Relaxed point defects in Ca2SiO4 (Pnma)

Each is one defect in a periodic cell, named by the atoms that it adds and removes. Nearby atoms may have rearranged, and its site needn't be the most stable one. Unless it was free, the lattice is the bulk crystal's, which may come from another functional.

One interstitial Cl atom (Ca32ClO64Si16, net moment 1 μB), relaxed in r2SCAN with the lattice free:
113
Lattice="0.035 6.7315 -10.1742 -0.0744 0.0108 20.3556 11.3424 13.4647 -10.2121" pbc="T T T"
Ca 8.239 15.182 -15.338
O 10.814 18.426 -13.823
Ca 6.131 13.563 -12.94
Si 10.218 15.125 -12.41
O 9.465 13.813 -11.755
O 9.457 16.421 -11.736
O 6.873 11.81 -11.482
O 3.787 9.653 -11.171
Ca 8.138 15.135 -10.161
Ca 11.282 16.822 -10.239
Si 6.801 11.796 -9.857
O 5.266 11.788 -9.219
O 7.508 13.107 -9.154
O 10.241 15.138 -8.953
O 10.88 18.508 -8.726
Ca 2.485 8.366 -7.659
Ca 5.694 10.083 -7.685
Ca 8.85 11.769 -7.645
Ca 5.684 13.469 -7.64
Si 10.211 15.139 -7.324
O 9.433 13.837 -6.68
O 9.496 16.457 -6.655
O 1.071 5.034 -6.393
O 6.716 11.761 -6.379
O 3.865 9.734 -6.153
O 3.853 7.109 -6.131
O 6.125 8.406 -6.141
Si 4.602 8.424 -5.484
Ca 11.197 13.405 -5.167
Ca 8.14 15.127 -5.086
Ca 11.306 16.777 -5.115
Si 6.735 11.764 -4.75
O 7.445 10.437 -4.08
O 5.211 11.798 -4.099
O 7.491 13.069 -4.093
O 4.655 8.424 -3.855
O 10.221 15.119 -3.844
O 1.798 3.771 -3.59
O 1.589 6.421 -3.646
O 10.9 18.475 -3.611
Si 0.987 5.057 -2.941
Ca 2.441 8.396 -2.639
Ca 5.596 10.13 -2.57
Ca 8.801 11.761 -2.526
Cl 3.866 5.733 -2.214
Si 10.217 15.117 -2.217
O 0.395 1.665 -1.537
O 9.494 13.806 -1.539
O 9.484 16.425 -1.539
O 0.944 5.034 -1.311
O 6.663 11.787 -1.298
O 5.95 8.3 -1.045
O 3.84 9.81 -1.045
O 3.352 7.325 -0.598
Si 4.506 8.517 -0.306
Ca 0.064 6.739 -0.008
Ca 8.134 15.148 -0.008
Ca 3.107 4.903 0.117
Si 6.708 11.785 0.329
O 7.45 10.456 0.957
O 5.203 11.787 1.021
O 7.459 13.097 0.976
O 10.281 15.154 1.22
O 4.622 8.513 1.307
O 10.852 18.51 1.465
O 1.743 3.67 1.555
O 1.814 6.297 1.596
Si 1.02 5.002 2.209
Ca 2.462 8.413 2.508
Ca 8.837 11.78 2.486
Ca 5.669 13.455 2.539
Ca 5.66 10.131 2.566
Si 10.232 15.145 2.842
O 9.466 13.845 3.486
O 9.494 16.463 3.507
O 0.384 1.633 3.553
O 6.857 11.744 3.712
O 0.966 4.997 3.831
O 3.802 7.124 4.046
O 3.792 9.759 4.05
O 6.053 8.426 4.063
Si 4.528 8.446 4.712
Ca 3.133 5.062 5.018
Ca 11.226 13.434 5.049
Si 6.89 11.731 5.333
O 5.362 11.822 5.893
O 7.693 13.034 5.959
O 7.536 10.424 6.081
O 4.547 8.468 6.341
O 10.203 15.144 6.32
O 1.829 3.731 6.594
O 1.792 6.363 6.577
Si 1.077 5.043 7.25
Ca 5.63 6.777 7.582
Ca 2.423 8.428 7.594
Ca 5.548 10.22 7.627
Ca 8.863 11.699 7.635
O 0.403 1.688 8.629
O 1.023 5.06 8.877
O 3.825 7.064 9.109
O 6.038 8.468 9.112
Si 4.529 8.385 9.793
Ca 3.125 5.091 10.138
Ca 11.239 13.464 10.129
Ca -0.024 3.364 10.152
O 7.445 10.486 11.177
O 4.573 8.379 11.424
O 1.774 3.733 11.672
O 1.764 6.36 11.671
Si 1.031 5.043 12.338
O 0.396 1.656 13.74
Ca -0.023 3.341 15.243
Ca 3.114 5.101 15.271
